Relaxed crystal structures

Mg2SnS4 (Pnma), relaxed in r2SCANh:
{"group": "Pnma", "cell": {"a": 12.99, "b": 7.529, "c": 6.229}, "sites": [["Mg", "4a", 0, 0, 0], ["Mg", "4c", 0.2307, 0.25, 0.4987], ["Sn", "4c", 0.41, 0.25, 0.9243], ["S", "4c", 0.0751, 0.25, 0.7508], ["S", "4c", 0.4078, 0.25, 0.3028], ["S", "8d", 0.1682, 0.5043, 0.243]]}

Mg2SiSe4 (Pnma), relaxed in r2SCANh:
{"group": "Pnma", "cell": {"a": 13.383, "b": 7.815, "c": 6.245}, "sites": [["Mg", "4a", 0, 0, 0], ["Mg", "4c", 0.2318, 0.25, 0.4938], ["Si", "4c", 0.4113, 0.25, 0.9046], ["Se", "4c", 0.0676, 0.25, 0.7429], ["Se", "4c", 0.4076, 0.25, 0.2642], ["Se", "8d", 0.1672, 0.5215, 0.2494]]}

Ca2SiSe4 (Pnma), relaxed in r2SCANh:
{"group": "Pnma", "cell": {"a": 14.194, "b": 8.565, "c": 6.532}, "sites": [["Ca", "4a", 0, 0, 0], ["Ca", "4c", 0.2275, 0.25, 0.4807], ["Si", "4c", 0.4071, 0.25, 0.9021], ["Se", "4c", 0.0565, 0.25, 0.7274], ["Se", "4c", 0.4074, 0.25, 0.2469], ["Se", "8d", 0.1688, 0.5406, 0.2622]]}

Ca2SnS4 (Pnma), relaxed in r2SCANh:
{"group": "Pnma", "cell": {"a": 13.981, "b": 8.206, "c": 6.545}, "sites": [["Ca", "4a", 0, 0, 0], ["Ca", "4c", 0.2282, 0.25, 0.4922], ["Sn", "4c", 0.4071, 0.25, 0.9158], ["S", "4c", 0.0636, 0.25, 0.7376], ["S", "4c", 0.4066, 0.25, 0.2767], ["S", "8d", 0.1686, 0.5229, 0.2505]]}

Ra2SiS4 (Pnma), relaxed in r2SCANh:
{"group": "Pnma", "cell": {"a": 9.21, "b": 6.912, "c": 12.254}, "sites": [["Ra", "4c", 0.6368, 0.25, 0.4069], ["Ra", "4c", 0.9791, 0.25, 0.6716], ["Si", "4c", 0.2358, 0.25, 0.4234], ["S", "4c", 0.0077, 0.25, 0.4008], ["S", "4c", 0.3075, 0.25, 0.588], ["S", "8d", 0.3248, -0.0009, 0.3527]]}

Ra2SiS4 (P21/m), relaxed in r2SCANh:
{"group": "P2_1/m", "cell": {"a": 6.779, "b": 6.875, "c": 9.215, "beta": 108.77}, "sites": [["Ra", "2e", 0.2008, 0.25, 0.421], ["Ra", "2e", 0.2905, 0.25, 0.963], ["Si", "2e", 0.6941, 0.25, 0.7816], ["S", "2e", 0.8384, 0.25, 0.0253], ["S", "2e", 0.9045, 0.25, 0.6525], ["S", "4f", 0.4973, 0.0036, 0.7226]]}

Ba2GeS4 (Pnma), relaxed in r2SCANh:
{"group": "Pnma", "cell": {"a": 8.986, "b": 6.873, "c": 12.46}, "sites": [["Ba", "4c", 0.6259, 0.25, 0.423], ["Ba", "4c", 0.9822, 0.25, 0.6717], ["Ge", "4c", 0.2263, 0.25, 0.4252], ["S", "4c", 0.9837, 0.25, 0.4085], ["S", "4c", 0.3118, 0.25, 0.5918], ["S", "8d", 0.3242, -0.0108, 0.3537]]}

Ba2SiS4 (Pnma), relaxed in r2SCANh:
{"group": "Pnma", "cell": {"a": 14.662, "b": 9.342, "c": 6.522}, "sites": [["Ba", "4a", 0, 0, 0], ["Ba", "4c", 0.2203, 0.25, 0.4716], ["Si", "4c", 0.4011, 0.25, 0.9118], ["S", "4c", 0.0373, 0.25, 0.7058], ["S", "4c", 0.4091, 0.25, 0.2362], ["S", "8d", 0.1691, 0.5671, 0.2954]]}

Ra2SiS4 (Pnma), relaxed in r2SCANh:
{"group": "Pnma", "cell": {"a": 17.577, "b": 6.877, "c": 6.725}, "sites": [["Ra", "4c", 0.2952, 0.25, 1.0065], ["Ra", "4c", 0.0187, 0.25, 0.8084], ["Si", "4c", 0.1075, 0.25, 0.2925], ["S", "4c", 0.986, 0.25, 0.3255], ["S", "4c", 0.1719, 0.25, 0.5579], ["S", "8d", 0.138, 0.0028, 0.1224]]}

Ba2SiSe4 (P21/m), relaxed in r2SCANh:
{"group": "P2_1/m", "cell": {"a": 6.967, "b": 7.089, "c": 9.228, "beta": 108.8}, "sites": [["Ba", "2e", 0.2121, 0.25, 0.4233], ["Ba", "2e", 0.2893, 0.25, 0.9577], ["Si", "2e", 0.7041, 0.25, 0.7875], ["Se", "2e", 0.8575, 0.25, 0.0458], ["Se", "2e", 0.9123, 0.25, 0.642], ["Se", "4f", 0.4957, -0.0022, 0.7263]]}

Ra2SiS4 (C2/m), relaxed in r2SCANh:
{"group": "C2/m", "cell": {"a": 14.934, "b": 6.816, "c": 9.33, "beta": 122.36}, "sites": [["Ra", "4i", 0.5721, 0, 0.2806], ["Ra", "4i", 0.8527, 0, 0.2303], ["Si", "4i", 0.1936, 0, 0.2127], ["S", "4i", 0.3628, 0, 0.3353], ["S", "4i", 0.1452, 0, 0.3922], ["S", "8j", 0.1389, 0.2523, 0.0571]]}

Ra2SiS4 (Pnma), relaxed in r2SCANh:
{"group": "Pnma", "cell": {"a": 18.53, "b": 6.796, "c": 6.71}, "sites": [["Ra", "4c", 0.973, 0.25, 0.743], ["Ra", "4c", 0.2355, 0.25, 0.5903], ["Si", "4c", 0.1365, 0.25, 0.0722], ["S", "4c", 0.2511, 0.25, 0.103], ["S", "4c", 0.0839, 0.25, 0.356], ["S", "8d", 0.1089, -0.0036, 0.91]]}
